Relaxed crystal structures

Y2CuO4 (Cmce), relaxed in r2SCAN+U:
{"group": "Cmce", "cell": {"a": 11.757, "b": 5.47, "c": 5.466}, "sites": [["Y", "8d", 0.3464, 0, 0], ["Cu", "4a", 0, 0, 0], ["O", "8e", 0.25, 0.2411, 0.25], ["O", "8f", 0, 0.2026, 0.7033]]}

CuTcO4 (Fd-3m), relaxed in r2SCAN+U:
{"group": "Fd-3m", "origin": 2, "cell": {"a": 8.606}, "sites": [["Cu", "8a", 0.125, 0.125, 0.125], ["Tc", "8b", 0.375, 0.375, 0.375], ["O", "32e", 0.2593, 0.2593, 0.2593]]}

CuNb2O6 (Immm), relaxed in r2SCAN:
{"group": "Immm", "cell": {"a": 7.553, "b": 7.573, "c": 7.443}, "sites": [["Nb", "8k", 0.25, 0.25, 0.25], ["Cu", "2b", 0, 0.5, 0.5], ["Cu", "2c", 0.5, 0.5, 0], ["O", "8l", 0, 0.1766, 0.3092], ["O", "8m", 0.3169, 0, 0.1861], ["O", "8n", 0.1949, 0.294, 0]]}

CuNb2O6 (Immm), relaxed in r2SCAN+U:
{"group": "Immm", "cell": {"a": 7.56, "b": 7.573, "c": 7.452}, "sites": [["Nb", "8k", 0.25, 0.25, 0.25], ["Cu", "2b", 0, 0.5, 0.5], ["Cu", "2c", 0.5, 0.5, 0], ["O", "8l", 0, 0.1776, 0.3085], ["O", "8m", 0.316, 0, 0.1865], ["O", "8n", 0.1962, 0.2945, 0]]}
